Relaxed point defects in Ta2Nb2C3 (C2/m)

Each is one defect in a periodic cell, named by the atoms that it adds and removes. Nearby atoms may have rearranged, and its site needn't be the most stable one. Unless it was free, the lattice is the bulk crystal's, which may come from another functional.

One C vacancy (C26Nb18Ta18), relaxed in r2SCAN:
62
Lattice="-9.4369 0 -5.3611 3.2961 -4.7046 10.716 6.5923 0 21.4321" pbc="T T T"
Nb -8.439 0 -3.332
C -7.538 0 -1.343
Ta -3.745 0 -0.622
C -5.188 -1.565 -0.005
Ta -6.614 0 0.612
C -2.831 0 1.314
Nb -4.193 -1.561 1.984
Nb -1.961 0 3.361
C -3.299 -1.585 4.057
Ta -4.714 -3.102 4.691
Ta 0.468 -1.571 4.731
Ta -4.732 0 4.743
C -0.952 -3.14 5.36
C -0.953 0 5.357
Ta -2.367 -1.57 5.998
C -3.809 -3.141 6.663
C 1.4 -1.569 6.678
C -3.808 0 6.68
Nb -5.15 -1.593 7.342
Nb 0.061 0 7.349
Nb 0.046 -3.135 7.352
Nb -2.891 -3.135 8.719
Nb 2.306 -1.593 8.729
Nb -2.906 0 8.722
C 0.964 -3.141 9.408
C -4.244 -1.569 9.393
C 0.963 0 9.391
Ta -0.477 -1.57 10.073
C -1.892 -3.14 10.711
C 3.296 -1.565 10.716
C -1.892 0 10.714
Ta -3.313 -1.571 11.34
Ta 1.887 0 11.328
Ta 1.869 -3.102 11.38
C 0.455 -1.585 12.014
Nb -0.897 -3.144 12.7
Nb -0.884 0 12.71
Nb 1.348 -1.561 14.087
C -0.003 -3.12 14.773
C -0.013 0 14.757
Ta 3.764 -3.134 15.447
Ta -1.418 -1.602 15.407
Ta 3.77 0 15.459
C 2.344 -1.565 16.076
Ta 0.929 -3.135 16.714
Ta 0.9 0 16.693
C 4.696 -3.135 17.394
C -0.513 -1.564 17.379
C 4.693 0 17.414
Nb -1.854 -3.112 18.058
Nb 3.342 -1.57 18.068
Nb 5.602 -3.112 19.445
Nb 0.406 -1.57 19.435
Nb 5.594 0 19.403
C -0.948 -3.135 20.109
C 4.26 -1.564 20.124
Ta 2.819 -3.135 20.789
C 6.592 -3.14 21.432
Ta -0.017 -3.134 22.056
Ta 5.166 -1.602 22.096
C 3.751 -3.12 22.73
Nb 4.645 -3.144 24.803
